Relaxed structures: Im-3m Na(110) on Pm-3n W(110)

6 cells of Na(110) on 2 of W(110), with [1-1-1] along [1-10]; the film is strained by −1.7% and −1.7% in the plane and +1.6% along its normal. The learned potential PET-MAD placed the film on the substrate, for up to three pairs of terminations. DFT then relaxed up to 6 Å on each side of the interface, with the rest of the substrate held and the rest of the film rigid, and the same atoms of each slab alone.

The interface (Na24W64), relaxed in r2SCAN+rVV10:
88
Lattice="0 7.1235 0 -10.0741 0 0 0 0 38.4" pbc="T T F"
W -8.806 1.779 7.07
W -6.287 1.777 7.069
W -3.769 1.779 7.07
W -1.25 1.777 7.069
W -7.557 4.515 7.757
W -2.52 4.515 7.757
W -10.07 6.162 7.758
W -5.033 6.162 7.758
W -5.037 3.604 8.542
W 0 3.604 8.542
W -7.551 7.077 8.541
W -2.514 7.077 8.541
W -5.037 0.848 9.528
W 0 0.848 9.528
W -7.555 2.713 9.529
W -2.518 2.713 9.529
W -8.815 5.341 10.4
W -6.296 5.343 10.402
W -3.778 5.341 10.4
W -1.259 5.343 10.402
W -7.556 0.884 11.279
W -2.519 0.884 11.279
W -5.038 2.677 11.278
W -0.001 2.677 11.278
W -5.037 0 12.176
W 0 0 12.176
W -7.556 3.562 12.176
W -2.519 3.562 12.176
W -5.037 4.452 13.067
W 0 4.452 13.067
W -7.556 6.233 13.067
W -2.519 6.233 13.067
W -8.815 1.781 13.957
W -6.296 1.781 13.957
W -3.778 1.781 13.957
W -1.259 1.781 13.957
W -7.556 4.452 14.848
W -2.519 4.452 14.848
W -5.037 6.233 14.848
W 0 6.233 14.848
W -7.555 0.009 15.742
W -10.072 3.561 15.737
W -5.04 3.555 15.742
W -2.521 7.122 15.736
W -5.039 0.869 16.667
W -0.001 0.878 16.667
W -7.557 2.691 16.666
W -2.519 2.681 16.666
W -3.78 5.319 17.492
W -1.259 5.337 17.484
W -8.814 5.37 17.497
W -6.297 5.353 17.503
W -2.526 0.838 18.404
W -7.556 0.882 18.424
W -10.072 2.713 18.408
W -5.041 2.684 18.416
W -5.037 0.078 19.423
W -0.02 0.159 19.419
W -2.512 3.38 19.417
W -7.562 3.512 19.398
W -2.527 5.858 19.945
W -5.033 4.734 19.986
W -0.013 4.81 19.954
W -7.569 5.963 20.009
Na -6.042 2.081 21.843
Na -2.752 1.1 21.914
Na -9.459 2.397 21.882
Na -2.605 4.386 22.63
Na -9.648 6.243 22.656
Na -5.901 5.798 22.751
Na -1.041 1.835 25.327
Na -7.855 4.116 25.326
Na -7.698 0.626 25.414
Na -4.48 3.088 25.399
Na -4.233 6.737 25.528
Na -1.039 5.382 25.689
Na -2.706 0.666 28.386
Na -6.064 1.853 28.386
Na -9.422 3.04 28.386
Na -2.706 4.228 28.386
Na -6.064 5.415 28.386
Na -9.422 6.602 28.386
Na -7.743 0.67 31.387
Na -1.026 1.857 31.387
Na -4.385 3.044 31.387
Na -7.743 4.232 31.387
Na -1.026 5.419 31.387
Na -4.385 6.606 31.387

The strained slab of Im-3m Na(110) alone (Na24), relaxed in r2SCAN+rVV10:
24
Lattice="0 7.1235 0 -10.0741 0 0 0 0 22.4" pbc="T T F"
Na -2.729 0.656 6.697
Na -6.087 1.843 6.697
Na -9.445 3.03 6.697
Na -2.729 4.218 6.697
Na -6.087 5.405 6.697
Na -9.445 6.592 6.697
Na -7.766 0.656 9.701
Na -1.05 1.843 9.701
Na -4.408 3.03 9.701
Na -7.766 4.218 9.701
Na -1.05 5.405 9.701
Na -4.408 6.592 9.701
Na -2.728 0.651 12.701
Na -6.086 1.838 12.701
Na -9.444 3.025 12.701
Na -2.728 4.212 12.701
Na -6.086 5.4 12.701
Na -9.444 6.587 12.701
Na -7.765 0.655 15.703
Na -1.049 1.842 15.703
Na -4.407 3.029 15.703
Na -7.765 4.216 15.703
Na -1.049 5.404 15.703
Na -4.407 6.591 15.703

The interface (Na24W64), relaxed in r2SCAN+rVV10:
88
Lattice="0 7.1235 0 -10.0741 0 0 0 0 38.4" pbc="T T F"
W -10.065 6.944 6.87
W -5.028 6.944 6.87
W -7.542 6.503 7.549
W -2.505 6.503 7.549
W -10.064 4.253 7.733
W -5.027 4.253 7.733
W -8.809 1.752 8.568
W -6.291 1.754 8.569
W -3.772 1.752 8.568
W -1.254 1.754 8.569
W -7.553 4.447 9.15
W -2.516 4.447 9.15
W -10.069 6.198 9.274
W -5.032 6.198 9.274
W -10.072 3.551 10.247
W -5.035 3.551 10.247
W -7.553 7.099 10.219
W -2.516 7.099 10.219
W -5.039 0.864 11.111
W -0.002 0.864 11.111
W -7.557 2.703 11.091
W -2.52 2.703 11.091
W -8.813 5.332 11.959
W -6.297 5.334 11.961
W -3.776 5.332 11.959
W -1.26 5.334 11.961
W -7.556 0.89 12.865
W -2.519 0.89 12.865
W -5.037 2.671 12.865
W 0 2.671 12.865
W -5.037 0 13.755
W 0 0 13.755
W -7.556 3.562 13.755
W -2.519 3.562 13.755
W -5.037 4.452 14.645
W 0 4.452 14.645
W -7.556 6.233 14.645
W -2.519 6.233 14.645
W -8.819 1.762 15.552
W -6.296 1.762 15.554
W -3.78 1.767 15.551
W -1.255 1.766 15.556
W -7.558 4.436 16.423
W -2.518 4.447 16.424
W -5.038 6.267 16.45
W -0.001 6.25 16.458
W -5.04 3.568 17.297
W -0.004 3.557 17.296
W -7.562 7.108 17.309
W -2.512 7.109 17.298
W -7.561 2.587 18.227
W -2.518 2.618 18.221
W -0.005 0.881 18.319
W -5.019 0.891 18.374
W -8.808 5.281 19.021
W -6.31 5.325 18.999
W -3.752 5.342 19.011
W -1.256 5.323 19.037
W -7.185 0.651 19.946
W -2.672 0.751 19.921
W -0.039 2.911 19.969
W -5.055 2.983 19.952
W -7.571 3.199 20.683
W -2.542 3.311 20.687
Na -9.874 0.12 21.434
Na -6.069 5.461 22.201
Na -2.918 5.779 22.458
Na -4.965 1.63 22.56
Na -9.813 4.407 22.68
Na -1.781 1.815 23.263
Na -7.93 1.626 23.802
Na -3.929 3.959 25.449
Na -7.425 5.173 25.583
Na -0.803 6.421 25.658
Na -4.3 0.413 25.783
Na -0.475 2.87 26.021
Na -9.076 0.444 28.576
Na -2.36 1.632 28.576
Na -5.718 2.819 28.576
Na -9.076 4.006 28.576
Na -2.36 5.193 28.576
Na -5.718 6.38 28.576
Na -4.039 0.448 31.577
Na -7.397 1.636 31.577
Na -0.681 2.823 31.577
Na -4.039 4.01 31.577
Na -7.397 5.197 31.577
Na -0.681 6.385 31.577
